Relaxed surfaces of Ta27WN40Si8Zn (R3m)

Miller indices refer to the conventional cell with roughly a = 5.9 Å, c = 82.2 Å. A slab's termination, or an adsorbate's site, needn't be the most stable one. Unless it was free, the lattice is the bulk crystal's, which may come from another functional.

A (0001) slab (80 N, 16 Si, 54 Ta, 2 W and 2 Zn atoms), relaxed in r2SCAN with the first 112 atoms held:
154
Lattice="5.872 0 0 0 10.1707 0 0 0 42.7749" pbc="T T F"
N 0 1.697 11.688
N 2.936 1.695 11.679
N 1.467 4.237 11.688
N 4.405 4.237 11.688
N 0 6.78 11.679
N 2.936 6.782 11.688
N 1.469 9.322 11.688
N 4.403 9.322 11.688
Ta 1.465 0.846 12.951
Ta 4.408 0.846 12.951
W 0 3.39 12.964
Ta 2.936 3.394 12.951
Ta 1.471 5.931 12.951
Ta 4.401 5.931 12.951
Ta 0 8.48 12.951
W 2.936 8.476 12.964
N 0 1.696 14.391
N 2.936 1.695 14.405
N 1.467 4.237 14.391
N 4.405 4.237 14.391
N 0 6.78 14.405
N 2.936 6.782 14.391
N 1.469 9.322 14.391
N 4.403 9.322 14.391
Ta 1.472 0.85 15.826
Ta 4.4 0.85 15.826
Ta 0 3.39 15.821
Ta 2.936 3.386 15.826
Ta 1.464 5.935 15.826
Ta 4.408 5.935 15.826
Ta 0 8.471 15.826
Ta 2.936 8.476 15.821
N 0 1.697 17.269
N 2.936 1.695 17.271
N 1.466 4.237 17.269
N 4.406 4.237 17.269
N 0 6.78 17.271
N 2.936 6.783 17.269
N 1.47 9.322 17.269
N 4.402 9.322 17.269
Ta 1.468 0.847 18.712
Ta 4.404 0.847 18.712
Ta 0 3.39 18.712
Ta 2.936 3.391 18.712
Ta 1.468 5.933 18.712
Ta 4.404 5.933 18.712
Ta 0 8.476 18.712
Ta 2.936 8.476 18.712
N 0 1.695 20.154
N 2.936 1.695 20.154
N 1.468 4.238 20.154
N 4.404 4.238 20.154
N 0 6.78 20.154
N 2.936 6.78 20.154
N 1.468 9.323 20.154
N 4.404 9.323 20.154
Ta 1.468 0.848 21.597
Ta 4.404 0.848 21.597
Ta 0 3.39 21.597
Ta 2.936 3.39 21.597
Ta 1.468 5.933 21.597
Ta 4.404 5.933 21.597
Ta 0 8.476 21.597
Ta 2.936 8.476 21.597
N 0 1.695 23.035
N 2.936 1.695 23.035
N 1.468 4.238 23.035
N 4.404 4.238 23.035
N 0 6.78 23.035
N 2.936 6.78 23.035
N 1.468 9.323 23.035
N 4.404 9.323 23.035
Ta 1.468 0.848 24.482
Ta 4.404 0.848 24.482
Ta 0 3.39 24.481
Ta 2.936 3.39 24.482
Ta 1.468 5.933 24.482
Ta 4.404 5.933 24.482
Ta 0 8.475 24.482
Ta 2.936 8.476 24.481
N 0 1.694 25.917
N 2.936 1.695 25.917
N 1.469 4.238 25.917
N 4.403 4.238 25.917
N 0 6.78 25.917
N 2.936 6.78 25.917
N 1.467 9.324 25.917
N 4.405 9.324 25.917
Ta 1.468 0.847 27.372
Ta 4.404 0.847 27.372
Ta 0 3.39 27.367
Ta 2.936 3.39 27.372
Ta 1.468 5.933 27.372
Ta 4.404 5.933 27.372
Ta 0 8.476 27.372
Ta 2.936 8.476 27.367
N 0 1.693 28.788
N 2.936 1.695 28.796
N 1.47 4.239 28.788
N 4.402 4.239 28.788
N 0 6.78 28.796
N 2.936 6.778 28.788
N 1.466 9.324 28.788
N 4.406 9.324 28.788
Ta 0 3.39 30.232
Ta 2.936 8.476 30.232
Ta 1.473 0.85 30.259
Ta 4.399 0.85 30.259
Ta 2.936 3.385 30.259
Ta 1.463 5.936 30.259
Ta 4.409 5.936 30.259
Ta 0 8.47 30.259
Zn 0 0.049 5.84
N 0 0 9.485
N 1.467 2.543 9.466
N 4.405 2.543 9.466
N 0 5.084 9.466
N 2.936 5.085 9.482
N 1.469 7.629 9.466
N 4.403 7.629 9.466
N 2.936 10.169 9.465
Si 2.936 1.695 9.949
Si 1.466 4.237 9.95
Si 4.406 4.237 9.95
Si 0 6.78 9.949
Si 2.936 6.783 9.95
Si 0 1.699 9.95
Si 1.471 9.321 9.95
Si 4.401 9.321 9.95
N 0 1.698 31.5
N 2.936 1.695 31.509
N 1.466 4.237 31.5
N 4.406 4.237 31.5
N 0 6.781 31.509
N 2.936 6.783 31.5
N 1.47 9.322 31.5
N 4.402 9.322 31.5
Si 0 1.696 33.237
Si 2.936 1.695 33.246
Si 1.468 4.238 33.237
Si 4.404 4.238 33.237
Si 0 6.782 33.246
Si 2.936 6.782 33.238
Si 1.469 9.323 33.238
Si 4.403 9.323 33.238
N 0 0 33.717
N 2.936 -0.001 33.722
N 1.467 2.543 33.721
N 4.405 2.543 33.721
N 0 5.085 33.721
N 2.936 5.086 33.717
N 1.469 7.629 33.722
N 4.403 7.629 33.722
Zn 0 3.503 37.203

A (10-11) slab (120 N, 24 Si, 81 Ta, 3 W and 3 Zn atoms), relaxed in r2SCAN with the first 107 atoms held:
231
Lattice="5.872 0 0 -2.936 27.9263 0 0 0 30.5465" pbc="T T F"
N 0 23.706 11.834
N 2.936 23.704 11.832
Ta 1.473 8.795 11.889
Ta 4.399 8.795 11.889
N 0 20.845 12.008
N 2.936 20.831 12.008
Ta 1.468 5.914 12.067
Ta 4.404 5.914 12.067
Ta 1.468 3.029 12.243
Ta 4.404 3.029 12.243
Si 2.936 16.451 12.228
N 0 18.124 12.174
N 2.936 18.133 12.172
Si 0 16.437 12.276
Ta 1.468 0.149 12.418
Ta 4.404 0.149 12.418
N 0 12.334 12.526
N 2.936 12.433 12.578
Ta -1.468 25.196 12.593
Ta 1.468 25.196 12.593
Ta -1.464 22.315 12.766
Ta 1.464 22.315 12.766
Ta -1.471 19.446 12.945
Ta 1.471 19.446 12.945
Si 1.44 11.797 13.392
Si 4.432 11.797 13.392
N 1.479 10.15 13.514
N 4.393 10.15 13.514
N 1.466 7.429 13.672
N 4.406 7.429 13.672
N 1.467 4.563 13.847
N 4.405 4.563 13.847
N 1.468 1.687 14.022
N 4.404 1.687 14.022
N 0 15.99 14.004
N 2.936 15.958 14.004
Zn 2.936 14.006 14.123
N -1.468 26.738 14.197
N 1.468 26.738 14.197
Ta 0 8.949 14.436
Ta 2.936 8.922 14.432
N -1.466 23.858 14.374
N 1.466 23.858 14.374
N -1.467 20.986 14.548
N 1.467 20.986 14.548
Ta 0 6.068 14.605
Ta 2.936 6.062 14.606
N -1.467 18.288 14.712
N 1.467 18.288 14.712
Ta 0 3.183 14.781
Ta 2.936 3.182 14.781
Si -1.427 16.61 14.837
Si 1.427 16.61 14.837
Ta 0 0.304 14.956
Ta 2.936 0.304 14.956
N 1.518 12.582 15.029
N 4.354 12.582 15.029
Ta 0 25.35 15.131
Ta 2.936 25.35 15.131
Ta 0 22.465 15.306
Ta 2.936 22.469 15.311
W 0 19.613 15.48
Ta 2.936 19.6 15.477
Si 0 12.098 15.937
N 2.936 10.303 16.033
N 0 10.412 16.039
Si 2.936 11.955 15.978
N 0 7.592 16.211
N 2.936 7.584 16.213
N 0 4.719 16.386
N 2.936 4.718 16.386
N -1.466 16.144 16.539
N 1.466 16.144 16.539
N 0 1.842 16.56
N 2.936 1.842 16.561
N 0 26.892 16.735
N 2.936 26.892 16.735
N 0 24.012 16.908
N 2.936 24.015 16.91
Ta 1.463 9.103 16.965
Ta 4.409 9.103 16.965
Ta 1.468 6.222 17.143
Ta 4.404 6.222 17.143
N 0 21.14 17.084
N 2.936 21.154 17.084
N 0 18.442 17.248
N 2.936 18.432 17.25
Ta 1.468 3.338 17.319
Ta 4.404 3.338 17.319
Si 0 16.76 17.304
Si 2.936 16.746 17.352
Ta 1.468 0.458 17.494
Ta 4.404 0.458 17.494
N 2.936 12.643 17.602
N 0 12.741 17.654
Ta -1.468 25.505 17.669
Ta 1.468 25.505 17.669
Ta -1.472 22.623 17.842
Ta 1.472 22.623 17.842
Ta -1.465 19.754 18.021
Ta 1.465 19.754 18.021
Si 1.496 12.106 18.468
Si 4.376 12.106 18.468
N 1.457 10.458 18.59
N 4.415 10.458 18.59
N 1.47 7.738 18.748
N 4.402 7.738 18.748
N 2.936 12.324 7.65
N 0 12.381 7.709
Si 1.509 11.77 8.244
Si 4.363 11.77 8.244
Zn 0 14.162 8.226
N 1.468 9.979 8.273
N 4.404 9.979 8.273
N 1.469 7.317 8.853
N 4.403 7.317 8.853
N 1.468 4.374 8.976
N 4.404 4.374 8.976
Ta 0 8.843 8.988
Ta 2.936 8.847 9.01
N 1.468 1.451 9.139
N 4.404 1.451 9.139
N 2.936 15.669 9.122
N 0 15.75 9.112
N -1.468 26.47 9.314
N 1.468 26.47 9.314
Ta 0 5.844 9.536
Ta 2.936 5.843 9.533
N -1.467 23.582 9.494
N 1.467 23.582 9.494
Ta 0 2.933 9.642
Ta 2.936 2.933 9.643
Si -1.515 16.261 9.731
Si 1.515 16.261 9.731
N -1.526 18.046 9.713
N 1.526 18.046 9.713
N -1.482 20.71 9.669
N 1.482 20.71 9.669
Ta 0 0.028 9.823
Ta 2.936 0.028 9.822
Ta 0 25.06 9.99
Ta 2.936 25.059 9.991
N 1.459 12.168 10.065
N 4.413 12.168 10.065
Ta 0 22.171 10.183
Ta 2.936 22.158 10.176
Ta 0 19.265 10.292
W 2.936 19.279 10.337
N 0 9.901 10.801
N 2.936 9.941 10.822
Si 0 11.715 10.833
Si 2.936 11.771 10.814
N 0 7.252 11.25
N 2.936 7.264 11.244
N 0 4.427 11.317
N 2.936 4.426 11.316
N 0 1.551 11.492
N 2.936 1.551 11.492
N -1.465 15.894 11.545
N 1.465 15.894 11.545
N 0 26.59 11.667
N 2.936 26.59 11.667
N 1.468 4.874 18.925
N 4.404 4.874 18.925
N 1.469 2.003 19.101
N 4.403 2.003 19.101
N 0 16.285 19.075
N 2.936 16.34 19.075
N -1.468 27.057 19.273
N 1.468 27.057 19.273
Zn 0 14.287 19.392
Ta 0 9.235 19.528
Ta 2.936 9.247 19.513
N -1.47 24.183 19.451
N 1.47 24.183 19.451
N -1.466 21.308 19.639
N 1.466 21.308 19.639
Ta 0 6.362 19.686
Ta 2.936 6.361 19.679
N -1.467 18.641 19.809
N 1.467 18.641 19.809
Ta 0 3.49 19.859
Ta 2.936 3.491 19.874
Si -1.516 16.94 19.902
Si 1.516 16.94 19.902
Ta 0 0.622 20.039
Ta 2.936 0.621 20.033
N 1.412 12.829 20.057
N 4.46 12.829 20.057
Ta 0 25.682 20.212
Ta 2.936 25.682 20.21
Ta 0 22.809 20.386
Ta 2.936 22.814 20.391
Ta 0 19.943 20.597
W 2.936 19.961 20.576
Si 2.936 12.57 21.175
N 2.936 7.849 21.296
N 0 7.855 21.315
N 2.936 10.7 21.334
Si 0 12.392 21.268
N 0 5.025 21.437
N 2.936 5.026 21.444
N 0 10.605 21.403
N 0 2.15 21.609
N 2.936 2.155 21.618
N -1.462 16.552 21.587
N 1.462 16.552 21.587
N 0 27.222 21.788
N 2.936 27.232 21.793
Ta 1.517 9.351 21.982
Ta 4.355 9.351 21.982
N 0 24.373 21.951
N 2.936 24.361 21.963
Ta 1.474 6.486 22.204
Ta 4.398 6.486 22.204
Si 0 17.207 22.154
N 0 21.518 22.154
N 2.936 21.532 22.15
Ta 1.434 3.629 22.409
Ta 4.438 3.629 22.409
N 2.936 18.832 22.402
Ta 1.489 0.783 22.569
Ta 4.383 0.783 22.569
Si 2.936 17.011 22.702
N 0 18.802 22.688
Ta -1.487 25.856 22.745
Ta 1.487 25.856 22.745
Ta -1.418 23.018 22.924
Ta 1.418 23.018 22.924
Ta -1.548 20.205 23.076
Ta 1.548 20.205 23.076

A (10-11) slab (120 N, 24 Si, 81 Ta, 3 W and 3 Zn atoms), relaxed in r2SCAN with the first 97 atoms held:
231
Lattice="5.872 0 0 -2.936 27.9263 0 0 0 30.2244" pbc="T T F"
Ta 0 25.042 11.72
Ta 2.936 25.041 11.72
Ta 0 22.161 11.9
Ta 2.936 22.156 11.896
Ta 0 19.291 12.066
W 2.936 19.304 12.069
Si 2.936 11.79 12.526
N 0 9.994 12.622
N 2.936 10.103 12.629
Si 0 11.646 12.567
N 0 7.275 12.802
N 2.936 7.284 12.8
N 0 4.409 12.976
N 2.936 4.41 12.975
N 0 1.533 13.15
N 2.936 1.533 13.15
N -1.47 15.835 13.128
N 1.47 15.835 13.128
N 0 26.583 13.325
N 2.936 26.583 13.325
N 0 23.706 13.5
N 2.936 23.704 13.498
Ta 1.473 8.795 13.554
Ta 4.399 8.795 13.554
Ta 1.468 5.914 13.732
Ta 4.404 5.914 13.732
N 0 20.845 13.674
N 2.936 20.831 13.673
N 0 18.124 13.839
N 2.936 18.133 13.837
Ta 1.468 3.029 13.908
Ta 4.404 3.029 13.908
Si 0 16.437 13.942
Si 2.936 16.451 13.893
Ta 1.468 0.149 14.083
Ta 4.404 0.149 14.083
N 0 12.334 14.191
N 2.936 12.433 14.243
Ta -1.468 25.196 14.258
Ta 1.468 25.196 14.258
Ta -1.464 22.315 14.431
Ta 1.464 22.315 14.431
Ta -1.471 19.446 14.61
Ta 1.471 19.446 14.61
Si 1.44 11.797 15.057
Si 4.432 11.797 15.057
N 1.479 10.15 15.179
N 4.393 10.15 15.179
N 1.466 7.429 15.337
N 4.406 7.429 15.337
N 1.467 4.563 15.512
N 4.405 4.563 15.512
N 1.468 1.687 15.688
N 4.404 1.687 15.688
N 0 15.99 15.67
N 2.936 15.958 15.669
Zn 2.936 14.006 15.788
N -1.468 26.738 15.863
N 1.468 26.738 15.863
N -1.466 23.858 16.039
N 1.466 23.858 16.039
Ta 0 8.949 16.101
Ta 2.936 8.922 16.097
N -1.467 20.986 16.213
N 1.467 20.986 16.213
Ta 0 6.068 16.27
Ta 2.936 6.062 16.271
Ta 0 3.183 16.446
Ta 2.936 3.182 16.446
N -1.467 18.288 16.377
N 1.467 18.288 16.377
Si -1.427 16.61 16.502
Si 1.427 16.61 16.502
Ta 0 0.304 16.621
Ta 2.936 0.304 16.621
N 1.518 12.582 16.694
N 4.354 12.582 16.694
Ta 0 25.35 16.796
Ta 2.936 25.35 16.796
Ta 0 22.465 16.972
Ta 2.936 22.469 16.976
W 0 19.613 17.145
Ta 2.936 19.6 17.142
Si 2.936 11.955 17.643
Si 0 12.098 17.602
N 2.936 10.303 17.698
N 0 10.412 17.704
N 0 7.592 17.876
N 2.936 7.584 17.878
N 0 4.719 18.051
N 2.936 4.718 18.052
N 0 1.842 18.226
N 2.936 1.842 18.226
N -1.466 16.144 18.204
N 1.466 16.144 18.204
N 0 26.892 18.401
N 2.936 26.892 18.401
N 0 9.674 7.492
Si 0 11.382 7.487
N 0 6.924 7.938
N 2.936 7.101 7.95
N 0 4.1 8.097
N 2.936 4.109 8.086
Zn 0 13.834 8.099
N 0 1.217 8.26
N 2.936 1.217 8.258
N -1.392 15.308 8.312
N 1.392 15.308 8.312
Ta 1.351 8.41 8.433
Ta 4.521 8.41 8.433
N 0 26.251 8.437
N 2.936 26.254 8.439
Ta 1.474 5.547 8.627
Ta 4.398 5.547 8.627
N 0 23.365 8.636
N 2.936 23.374 8.627
N 2.936 17.692 8.735
N 0 17.833 8.718
Ta 1.467 2.675 8.775
Ta 4.405 2.675 8.775
Si 2.936 15.853 8.826
N 2.936 20.504 8.786
Si 0 16.118 8.885
N 0 20.483 8.851
Ta -1.468 27.729 8.949
Ta 1.468 27.729 8.949
Ta -1.469 24.847 9.124
Ta 1.469 24.847 9.124
N 0 11.98 9.195
N 2.936 12.025 9.246
Ta -1.52 19.003 9.322
Ta 1.52 19.003 9.322
Ta -1.468 21.963 9.334
Ta 1.468 21.963 9.334
N 1.488 9.77 10.01
N 4.384 9.77 10.01
Si 1.539 11.558 10.017
Si 4.333 11.558 10.017
N 1.463 7.105 10.272
N 4.409 7.105 10.272
N 1.469 4.252 10.439
N 4.403 4.252 10.439
N 1.468 1.374 10.611
N 4.404 1.374 10.611
N 2.936 15.726 10.659
N 0 15.793 10.674
N -1.468 26.42 10.791
N 1.468 26.42 10.791
Ta 0 8.602 11.011
N -1.47 23.546 10.975
N 1.47 23.546 10.975
Ta 2.936 8.647 11.053
Ta 0 5.741 11.199
Ta 2.936 5.75 11.197
N -1.466 18.046 11.226
N 1.466 18.046 11.226
N -1.482 20.685 11.185
N 1.482 20.685 11.185
Ta 0 2.861 11.363
Ta 2.936 2.863 11.362
Si -1.475 16.255 11.393
Si 1.475 16.255 11.393
Ta 0 27.913 11.536
Ta 2.936 27.913 11.536
N 1.443 12.14 11.702
N 4.429 12.14 11.702
Ta 1.456 9.11 18.648
Ta 4.416 9.11 18.648
N 0 24.022 18.574
N 2.936 24.025 18.577
Ta 1.466 6.219 18.816
Ta 4.406 6.219 18.816
N 0 21.139 18.76
N 2.936 21.161 18.76
N 0 18.449 18.938
N 2.936 18.467 18.926
Ta 1.468 3.334 18.991
Ta 4.404 3.334 18.991
Si 0 16.718 19.009
Si 2.936 16.742 19.02
Ta 1.468 0.46 19.163
Ta 4.404 0.46 19.163
N 2.936 12.616 19.249
N 0 12.66 19.229
Ta -1.468 25.516 19.341
Ta 1.468 25.516 19.341
Ta -1.47 22.644 19.51
Ta 1.47 22.644 19.51
Ta -1.457 19.758 19.702
Ta 1.457 19.758 19.702
Si 1.483 12.216 20.158
Si 4.389 12.216 20.158
N 1.485 10.457 20.301
N 4.387 10.457 20.301
N 1.472 7.751 20.496
N 4.4 7.751 20.496
N 1.466 4.867 20.561
N 4.406 4.867 20.561
N 1.466 1.994 20.741
N 4.406 1.994 20.741
N 0 16.319 20.725
N 2.936 16.399 20.702
N -1.469 27.06 20.915
N 1.469 27.06 20.915
Ta 2.936 9.249 21.093
N -1.467 24.193 21.095
N 1.467 24.193 21.095
Ta 0 6.328 21.349
Ta 2.936 6.331 21.319
Ta 0 9.293 21.319
N -1.452 21.363 21.265
N 1.452 21.363 21.265
Zn 0 14.428 21.403
Ta 0 3.479 21.522
Ta 2.936 3.472 21.528
Ta 0 0.615 21.685
Ta 2.936 0.62 21.712
N -1.321 12.874 21.716
N 1.321 12.874 21.716
Si -1.533 16.845 21.727
Si 1.533 16.845 21.727
N -1.474 18.653 21.708
N 1.474 18.653 21.708
Ta 0 25.688 21.861
Ta 2.936 25.69 21.886
Ta 2.936 22.799 22.026
W 2.936 20.019 22.099
Ta 0 22.849 22.056
Ta 0 20.033 22.21
Si 0 12 22.335
N 0 10.425 22.862

A (01-12) slab (120 N, 24 Si, 81 Ta, 3 W and 3 Zn atoms), relaxed in r2SCAN with the first 126 atoms held:
231
Lattice="5.872 0 0 0 28.0803 0 0 0 31.7236" pbc="T T F"
N 1.466 22.653 11.763
N 4.406 22.653 11.763
W 0 18.278 12.084
Ta 2.936 18.265 12.078
N 1.468 25.517 12.11
N 4.404 25.517 12.11
Ta 0 21.114 12.429
Ta 2.936 21.118 12.434
N 1.468 0.296 12.458
N 4.404 0.296 12.458
N 1.466 14.674 12.498
N 4.406 14.674 12.498
N 1.469 3.157 12.806
N 4.403 3.157 12.806
Ta 0 23.983 12.778
Ta 2.936 23.984 12.778
N 2.936 11.038 12.911
N 0 11.126 12.98
Ta 0 26.847 13.126
Ta 2.936 26.847 13.126
N 1.47 6.007 13.152
N 4.402 6.007 13.152
Si 0 15.142 13.362
Si 2.936 15.119 13.407
Ta 0 1.63 13.474
Ta 2.936 1.631 13.475
N 1.457 8.711 13.488
N 4.415 8.711 13.488
N 0 16.806 13.611
N 2.936 16.796 13.611
Si 1.496 10.354 13.665
Si 4.376 10.354 13.665
Ta 0 4.494 13.823
Ta 2.936 4.5 13.823
N 0 19.489 13.937
N 2.936 19.503 13.941
Ta 0 7.339 14.169
Ta 2.936 7.364 14.177
N 0 22.346 14.284
N 2.936 22.348 14.287
Ta 1.465 17.957 14.608
Ta 4.408 17.957 14.608
N 0 25.21 14.635
N 2.936 25.21 14.635
Zn 0 12.394 14.784
N 0 14.335 15.02
N 2.936 14.367 15.026
Ta 1.472 20.811 14.951
Ta 4.4 20.811 14.951
N 0 28.07 14.983
N 2.936 28.07 14.982
N 0 2.85 15.331
N 2.936 2.851 15.33
Ta 1.468 23.677 15.302
Ta 4.404 23.677 15.302
N 1.418 10.829 15.418
N 4.454 10.829 15.418
N 0 5.7 15.679
N 2.936 5.709 15.678
Ta 1.468 26.54 15.65
Ta 4.404 26.54 15.65
Ta 1.468 1.324 15.998
Ta 4.404 1.324 15.998
N 0 8.407 15.993
N 2.936 8.513 16.019
Si 1.509 14.826 15.957
Si 4.363 14.826 15.957
N 1.469 16.499 16.137
N 4.403 16.499 16.137
Si 0 10.041 16.237
Si 2.936 10.19 16.223
Ta 1.468 4.193 16.348
Ta 4.404 4.193 16.348
N 1.469 19.182 16.464
N 4.403 19.182 16.464
Ta 1.473 7.058 16.693
Ta 4.399 7.058 16.693
N 1.47 22.039 16.811
N 4.402 22.039 16.811
Ta 0 17.651 17.126
W 2.936 17.664 17.132
N 1.468 24.903 17.159
N 4.404 24.903 17.159
N 1.47 14.06 17.546
N 4.402 14.06 17.546
Ta 0 20.504 17.482
Ta 2.936 20.5 17.477
N 1.468 27.763 17.506
N 4.404 27.763 17.506
Ta 0 23.37 17.826
Ta 2.936 23.369 17.826
N 1.467 2.543 17.854
N 4.405 2.543 17.854
N 0 10.424 17.959
N 2.936 10.512 18.028
N 1.466 5.394 18.2
N 4.406 5.394 18.2
Ta 0 26.233 18.174
Ta 2.936 26.233 18.174
Si 2.936 14.528 18.41
Ta 0 1.017 18.523
Ta 2.936 1.016 18.522
N 1.479 8.097 18.536
N 4.393 8.097 18.536
Si 0 14.505 18.455
Si 1.44 9.74 18.714
Si 4.432 9.74 18.714
N 0 16.182 18.659
N 2.936 16.192 18.659
Ta 0 3.886 18.871
Ta 2.936 3.88 18.871
N 0 18.889 18.989
N 2.936 18.875 18.986
Ta 2.936 6.725 19.217
Ta 0 6.75 19.226
N 0 21.734 19.335
N 2.936 21.732 19.332
Ta 1.471 17.343 19.656
Ta 4.401 17.343 19.656
N 0 24.596 19.683
N 2.936 24.596 19.683
Zn 2.936 11.78 19.832
Ta 1.464 20.197 19.999
Ta 4.408 20.197 19.999
N 0 27.456 20.031
N 2.936 27.456 20.031
N 1.471 15.117 7.67
N 4.402 15.117 7.67
Si 2.936 15.634 8.204
Si 0 15.563 8.281
N 0 17.399 8.5
N 2.936 17.403 8.547
N 2.936 20.046 9.113
N 0 20.084 9.079
Ta 1.439 18.485 9.311
Ta 4.433 18.485 9.311
N 0 22.923 9.437
N 2.936 22.916 9.439
N 0 25.796 9.777
N 2.936 25.795 9.775
Ta 1.466 21.412 9.869
Ta 4.406 21.412 9.869
Zn 2.936 12.936 9.981
N 0 0.596 10.127
N 2.936 0.598 10.126
N 2.936 14.934 10.086
N 0 15.038 10.063
Ta 1.468 24.289 10.189
Ta 4.404 24.289 10.189
N 0 3.473 10.48
N 2.936 3.477 10.487
N 1.542 11.544 10.539
N 4.33 11.544 10.539
Ta 1.468 27.165 10.545
Ta 4.404 27.165 10.545
N 0 6.358 10.822
Ta 1.467 1.96 10.888
Ta 4.405 1.96 10.888
N 2.936 6.359 10.86
N 2.936 9.027 10.948
Si 1.448 15.415 10.872
Si 4.424 15.415 10.872
N 0 9.169 10.993
Si 0 10.977 11.014
N 1.483 17.19 11.015
N 4.389 17.19 11.015
Si 2.936 10.746 11.127
Ta 1.47 4.84 11.265
Ta 4.402 4.84 11.265
Ta 1.429 7.787 11.456
Ta 4.443 7.787 11.456
N 1.456 19.788 11.468
N 4.416 19.788 11.468
N 2.936 13.744 20.005
N 0 13.821 20.031
N 0 2.228 20.379
N 2.936 2.227 20.38
Ta 1.468 23.061 20.355
Ta 4.404 23.061 20.355
N 1.521 10.138 20.454
N 4.351 10.138 20.454
N 0 5.085 20.749
Ta 1.468 25.918 20.701
Ta 4.404 25.918 20.701
N 2.936 5.076 20.751
Ta 1.468 0.69 21.052
Ta 4.404 0.69 21.052
N 2.936 7.736 21.082
N 0 7.799 21.058
Si 1.399 14.086 21.135
Si 4.473 14.086 21.135
Si 0 9.511 21.245
Si 2.936 9.403 21.328
Ta 1.468 3.546 21.399
Ta 4.404 3.546 21.399
N 1.467 15.874 21.407
N 4.405 15.874 21.407
N 1.48 18.619 21.49
N 4.392 18.619 21.49
Ta 1.461 6.408 21.789
Ta 4.411 6.408 21.789
N 1.469 21.435 21.838
N 4.403 21.435 21.838
W 0 17.146 22.069
Ta 2.936 17.134 22.154
N 1.466 24.29 22.183
N 4.406 24.29 22.183
Ta 0 19.901 22.486
N 1.469 27.13 22.53
N 4.403 27.13 22.53
Ta 2.936 19.935 22.558
Ta 2.936 22.766 22.843
N 1.468 1.899 22.877
N 4.404 1.899 22.877
N 0 9.76 22.926
Ta 0 22.764 22.905
N 2.936 9.686 23.038
Ta 0 25.612 23.193
N 1.465 4.697 23.261
N 4.407 4.697 23.261
Ta 2.936 25.597 23.251
Ta 2.936 0.358 23.541
Ta 0 0.349 23.606
Ta 0 3.18 23.888
Ta 2.936 3.189 23.933
N 1.464 7.406 23.875
N 4.408 7.406 23.875
Si 1.402 9.201 23.885
Si 4.47 9.201 23.885
Ta 2.936 6.032 24.204
Ta 0 5.968 24.263
